Relaxed point defects in DySnSbO6 (P312)

Each is one defect in a periodic cell, named by the atoms that it adds and removes. Nearby atoms may have rearranged, and its site needn't be the most stable one. Unless it was free, the lattice is the bulk crystal's, which may come from another functional.

Ga in place of one Sn atom (Dy8GaO48Sb8Sn7, charge +3), loosely relaxed in HSE06:
72
Lattice="0 0 -9.7052 -5.2891 -9.1611 0 -10.5783 0 0" pbc="T T T"
O -5.58 -6.384 -8.97
O -8.643 -9.015 -8.376
O -6.16 -7.571 -8.426
O -11.673 -7.536 -8.379
O -8.812 -6.168 -8.398
O -11.368 -4.494 -8.41
O -8.909 -3.001 -8.393
O -11.433 -1.639 -8.408
O -13.993 -9.105 -8.338
O -3.635 -2.955 -8.273
O -6.12 -1.742 -8.33
O -4.378 -6.086 -8.226
Sb -7.937 -7.515 -7.277
Sn -10.634 -6.081 -7.35
Sb -10.577 -3.046 -7.295
Sn -7.913 -1.598 -7.308
Sn -2.547 -1.405 -7.304
Sb -13.224 -7.756 -7.169
Sb -5.141 -2.87 -7.041
Ga -5.161 -6.086 -6.431
O -7.065 -8.958 -6.27
O -12.494 -6.155 -6.341
O -6.975 -6.103 -6.271
O -6.902 -3.098 -6.267
O -9.6 -7.463 -6.214
O -9.883 -4.543 -6.207
O -12.215 -2.88 -6.196
O -9.631 -1.689 -6.202
O -7.116 -0.038 -6.179
O -4.494 -4.419 -6.054
O -4.253 -1.488 -6.09
O -14.818 -7.608 -6.03
Dy -10.546 -9.059 -4.77
Dy -8.033 -4.58 -4.805
Dy -13.115 -4.489 -4.778
Dy -10.58 -0.086 -4.794
O -11.612 -7.487 -3.555
O -13.989 -9.093 -3.522
O -8.67 -9.098 -3.529
O -6.273 -7.532 -3.544
O -14.133 -6.173 -3.52
O -8.864 -6.249 -3.528
O -11.294 -4.521 -3.516
O -6.08 -4.518 -3.523
O -8.92 -2.953 -3.526
O -3.62 -2.983 -3.486
O -11.501 -1.677 -3.511
O -6.157 -1.638 -3.54
Sn -7.902 -1.496 -2.461
Sb -13.25 -7.598 -2.444
Sb -7.926 -7.625 -2.442
Sn -10.601 -6.122 -2.415
Sn -5.307 -6.087 -2.422
Sb -10.572 -3.039 -2.446
Sb -5.3 -3.05 -2.438
Sn -2.664 -1.508 -2.417
O -12.449 -9.073 -1.363
O -7.156 -9.098 -1.352
O -14.885 -7.55 -1.358
O -9.604 -7.571 -1.355
O -7.086 -6.206 -1.368
O -9.646 -1.689 -1.352
O -12.359 -6.194 -1.335
O -9.856 -4.526 -1.344
O -4.581 -4.508 -1.292
O -12.226 -2.958 -1.334
O -6.956 -2.954 -1.341
O -4.398 -1.657 -1.326
Dy -8.09 -4.55 -0.16
Dy -2.634 -4.458 -0.088
Dy -10.52 -0.079 -0.116
Dy -10.572 -9.16 -0.043

Ga in place of one Sn atom (Dy8GaO48Sb8Sn7, charge +2, atomic moments summing to 2.5 μB), loosely relaxed in HSE06:
72
Lattice="0 0 -9.7052 -5.2891 -9.1611 0 -10.5783 0 0" pbc="T T T"
O -8.725 -9.155 -8.383
O -14.005 -9.09 -8.391
O -6.259 -7.576 -8.371
O -11.586 -7.547 -8.358
O -3.575 -6.168 -8.353
O -11.339 -4.529 -8.373
O -8.924 -2.965 -8.365
O -11.506 -1.669 -8.373
O -6.243 -1.684 -8.408
O -8.779 -6.23 -8.323
O -3.672 -3.085 -8.289
O -6.096 -4.634 -8.215
Ga -5.199 -6.098 -7.37
Sb -8.036 -7.695 -7.297
Sb -13.281 -7.602 -7.298
Sn -10.623 -6.097 -7.272
Sb -10.584 -3.055 -7.287
Sb -5.368 -3.028 -7.299
Sn -2.662 -1.574 -7.274
Sn -7.971 -1.495 -7.277
O -7.142 -9.062 -6.257
O -4.45 -7.526 -6.317
O -6.974 -6.191 -6.261
O -12.52 -9.077 -6.194
O -9.61 -7.542 -6.172
O -12.371 -6.23 -6.187
O -9.832 -4.536 -6.189
O -4.463 -4.546 -6.175
O -12.234 -2.972 -6.176
O -6.964 -2.964 -6.166
O -9.7 -1.66 -6.189
O -4.43 -1.654 -6.219
Dy -13.074 -4.593 -4.754
Dy -8.02 -4.489 -4.769
Dy -10.542 0 -4.844
Dy -5.331 -0.001 -4.833
O -6.29 -7.522 -3.568
O -6.022 -4.529 -3.569
O -13.969 -9.109 -3.529
O -8.69 -9.104 -3.527
O -11.551 -7.544 -3.506
O -14.106 -6.234 -3.526
O -8.805 -6.216 -3.488
O -11.268 -4.539 -3.498
O -3.602 -2.989 -3.524
O -8.923 -2.948 -3.51
O -11.449 -1.657 -3.504
O -6.166 -1.663 -3.526
Sb -13.219 -7.628 -2.435
Sb -7.917 -7.641 -2.429
Sn -10.552 -6.125 -2.384
Sn -5.282 -6.111 -2.443
Sb -10.569 -3.053 -2.402
Sb -5.263 -3.063 -2.445
Sn -7.9 -1.519 -2.44
Sn -2.637 -1.521 -2.435
O -7.135 -9.109 -1.353
O -14.884 -7.576 -1.362
O -6.933 -2.997 -1.368
O -12.467 -9.107 -1.345
O -9.566 -7.573 -1.318
O -7.007 -6.267 -1.301
O -12.321 -6.24 -1.335
O -9.792 -4.525 -1.32
O -4.538 -4.537 -1.342
O -12.226 -2.974 -1.334
O -9.632 -1.686 -1.33
O -4.383 -1.668 -1.338
Dy -10.507 -0.108 -0.09
Dy -13.215 -4.601 -0.025
Dy -7.92 -4.538 -0.018
Dy -5.331 -0.001 -0.035

Ga in place of one Sn atom (Dy8GaO48Sb8Sn7, atomic moments summing to 0.8 μB), loosely relaxed in HSE06:
72
Lattice="0 0 -9.7052 -5.2891 -9.1611 0 -10.5783 0 0" pbc="T T T"
Dy -10.584 -9.13 -9.702
Dy -5.301 -9.134 -9.687
Dy -13.24 -4.615 -9.694
Dy -7.9 -4.603 -9.687
O -14.013 -9.073 -8.364
O -8.713 -9.113 -8.355
O -6.284 -7.561 -8.389
O -11.632 -7.538 -8.36
O -8.849 -6.245 -8.384
O -11.356 -4.533 -8.371
O -8.921 -2.971 -8.367
O -11.494 -1.659 -8.365
O -6.228 -1.645 -8.413
O -3.617 -6.133 -8.264
O -6.04 -4.587 -8.343
O -3.641 -3.018 -8.345
Sb -5.347 -3.053 -7.366
Sb -7.912 -7.618 -7.284
Ga -5.367 -6.2 -7.348
Sn -10.593 -6.121 -7.289
Sb -10.586 -3.059 -7.29
Sn -7.962 -1.495 -7.283
Sn -2.665 -1.53 -7.265
Sb -13.303 -7.583 -7.245
O -12.491 -9.086 -6.191
O -7.193 -9.115 -6.183
O -9.589 -7.556 -6.198
O -4.386 -7.534 -6.208
O -12.327 -6.229 -6.161
O -7 -6.219 -6.233
O -4.489 -4.601 -6.207
O -9.832 -4.536 -6.195
O -12.245 -2.985 -6.19
O -6.947 -2.986 -6.214
O -9.696 -1.661 -6.193
O -4.442 -1.698 -6.221
Dy -10.583 -9.153 -4.869
Dy -5.288 -9.128 -4.883
Dy -7.933 -4.621 -4.892
Dy -13.084 -4.587 -4.779
O -5.999 -4.526 -3.585
O -13.977 -9.107 -3.517
O -8.694 -9.114 -3.517
O -11.547 -7.552 -3.509
O -6.265 -7.558 -3.522
O -14.086 -6.23 -3.514
O -8.822 -6.244 -3.518
O -11.296 -4.534 -3.496
O -8.907 -2.989 -3.512
O -3.609 -2.981 -3.529
O -11.46 -1.667 -3.509
O -6.17 -1.649 -3.526
Sb -13.211 -7.641 -2.428
Sb -7.921 -7.641 -2.436
Sn -10.554 -6.115 -2.4
Sn -5.274 -6.103 -2.45
Sb -5.274 -3.053 -2.449
Sb -10.553 -3.043 -2.401
Sn -7.923 -1.534 -2.436
Sn -2.63 -1.532 -2.424
O -7.027 -6.228 -1.365
O -4.522 -4.527 -1.357
O -6.933 -3.001 -1.365
O -12.447 -9.115 -1.344
O -7.164 -9.108 -1.343
O -9.573 -7.565 -1.331
O -14.867 -7.543 -1.337
O -12.313 -6.246 -1.329
O -9.798 -4.531 -1.323
O -12.231 -2.996 -1.337
O -4.387 -1.659 -1.341
O -9.662 -1.647 -1.327

Ga in place of one Sn atom (Dy8GaO48Sb8Sn7, charge -1), loosely relaxed in HSE06:
72
Lattice="0 0 -9.7052 -5.2891 -9.1611 0 -10.5783 0 0" pbc="T T T"
Dy -5.302 -9.116 -9.669
Dy -7.889 -4.595 -9.668
Dy -2.68 -4.616 -9.668
Dy -5.289 -0.002 -9.681
O -13.984 -9.113 -8.376
O -8.681 -9.086 -8.365
O -11.592 -7.558 -8.364
O -6.231 -7.529 -8.354
O -8.831 -6.236 -8.375
O -3.587 -6.215 -8.353
O -6.048 -4.581 -8.357
O -11.343 -4.534 -8.367
O -8.915 -2.978 -8.366
O -3.628 -2.975 -8.376
O -11.474 -1.651 -8.364
O -6.17 -1.679 -8.362
Sb -13.285 -7.599 -7.281
Sb -7.869 -7.599 -7.282
Sn -10.579 -6.125 -7.282
Ga -5.291 -6.109 -7.282
Sb -10.578 -3.056 -7.282
Sb -5.29 -3.13 -7.282
Sn -7.919 -1.521 -7.282
Sn -2.658 -1.52 -7.282
O -12.475 -9.087 -6.199
O -7.172 -9.114 -6.187
O -9.566 -7.561 -6.201
O -14.925 -7.532 -6.21
O -12.324 -6.237 -6.187
O -6.991 -6.216 -6.208
O -4.531 -4.582 -6.209
O -9.813 -4.534 -6.198
O -12.243 -2.982 -6.199
O -6.951 -2.978 -6.188
O -9.68 -1.654 -6.197
O -4.407 -1.683 -6.2
Dy -5.278 -9.117 -4.895
Dy -7.9 -4.615 -4.895
Dy -2.692 -4.595 -4.896
Dy -5.288 -0.002 -4.883
O -13.981 -9.108 -3.519
O -8.701 -9.114 -3.516
O -11.559 -7.562 -3.516
O -6.279 -7.558 -3.514
O -14.118 -6.24 -3.514
O -8.829 -6.242 -3.519
O -11.351 -4.529 -3.518
O -6.05 -4.526 -3.514
O -8.916 -2.987 -3.517
O -3.635 -2.975 -3.519
O -11.467 -1.648 -3.517
O -6.185 -1.65 -3.516
Sb -13.218 -7.638 -2.429
Sb -7.938 -7.638 -2.429
Sn -10.579 -6.098 -2.43
Sn -5.29 -6.108 -2.429
Sb -10.579 -3.056 -2.429
Sb -5.29 -3.049 -2.429
Sn -7.943 -1.534 -2.429
Sn -2.635 -1.534 -2.429
O -12.456 -9.114 -1.342
O -7.176 -9.109 -1.339
O -14.879 -7.559 -1.344
O -9.599 -7.563 -1.343
O -12.327 -6.243 -1.339
O -7.04 -6.241 -1.344
O -9.806 -4.53 -1.341
O -4.529 -4.527 -1.344
O -12.242 -2.989 -1.341
O -6.944 -2.977 -1.338
O -9.689 -1.65 -1.341
O -4.393 -1.651 -1.342

Ga in place of one Sn atom (Dy8GaO48Sb8Sn7, charge +1, atomic moments summing to 1.6 μB), loosely relaxed in HSE06:
72
Lattice="0 0 -9.7052 -5.2891 -9.1611 0 -10.5783 0 0" pbc="T T T"
Dy -13.218 -4.6 -9.696
O -13.997 -9.083 -8.356
O -8.625 -9.066 -8.37
O -11.511 -7.524 -8.419
O -8.783 -6.229 -8.392
O -6.083 -4.56 -8.384
O -11.314 -4.531 -8.369
O -8.9 -2.973 -8.368
O -3.638 -2.965 -8.357
O -11.457 -1.652 -8.372
O -14.16 -6.22 -8.321
O -6.143 -1.665 -8.332
O -6.112 -7.557 -8.25
Sb -13.159 -7.603 -7.371
Sb -7.838 -7.581 -7.28
Sn -10.525 -6.102 -7.279
Ga -5.243 -6.08 -7.278
Sb -10.565 -3.049 -7.281
Sn -7.919 -1.52 -7.283
Sn -2.61 -1.486 -7.283
Sb -5.228 -3.015 -7.197
O -6.954 -6.105 -6.302
O -12.453 -9.07 -6.231
O -7.144 -9.077 -6.167
O -14.931 -7.576 -6.188
O -9.521 -7.524 -6.194
O -12.323 -6.253 -6.208
O -4.534 -4.574 -6.243
O -9.804 -4.52 -6.189
O -12.226 -2.958 -6.196
O -6.93 -3.007 -6.217
O -9.667 -1.645 -6.195
O -4.337 -1.63 -6.145
Dy -7.925 -4.609 -4.855
Dy -2.659 -4.57 -4.867
Dy -10.566 -9.128 -4.846
Dy -0.072 -0.119 -4.772
O -14.156 -6.272 -3.563
O -14.01 -9.123 -3.525
O -8.709 -9.128 -3.508
O -11.592 -7.57 -3.535
O -6.298 -7.569 -3.524
O -8.843 -6.249 -3.523
O -11.364 -4.537 -3.53
O -6.063 -4.541 -3.509
O -8.947 -2.987 -3.513
O -3.649 -3.01 -3.491
O -11.528 -1.693 -3.509
O -6.193 -1.662 -3.515
Sn -10.613 -6.128 -2.46
Sb -13.246 -7.651 -2.44
Sb -7.951 -7.646 -2.43
Sn -5.308 -6.12 -2.428
Sb -10.605 -3.071 -2.429
Sb -5.315 -3.068 -2.418
Sn -7.95 -1.537 -2.43
Sn -2.681 -1.547 -2.399
O -9.614 -7.561 -1.352
O -12.363 -6.238 -1.366
O -12.469 -9.115 -1.343
O -7.191 -9.117 -1.334
O -14.897 -7.565 -1.35
O -7.058 -6.254 -1.332
O -9.875 -4.558 -1.348
O -4.579 -4.545 -1.291
O -12.257 -2.996 -1.331
O -6.975 -2.995 -1.336
O -9.705 -1.675 -1.345
O -4.42 -1.676 -1.323
Dy -8.071 -4.586 -0.087
Dy -5.308 -9.143 -0.003
Dy -5.252 -0.006 -0.012
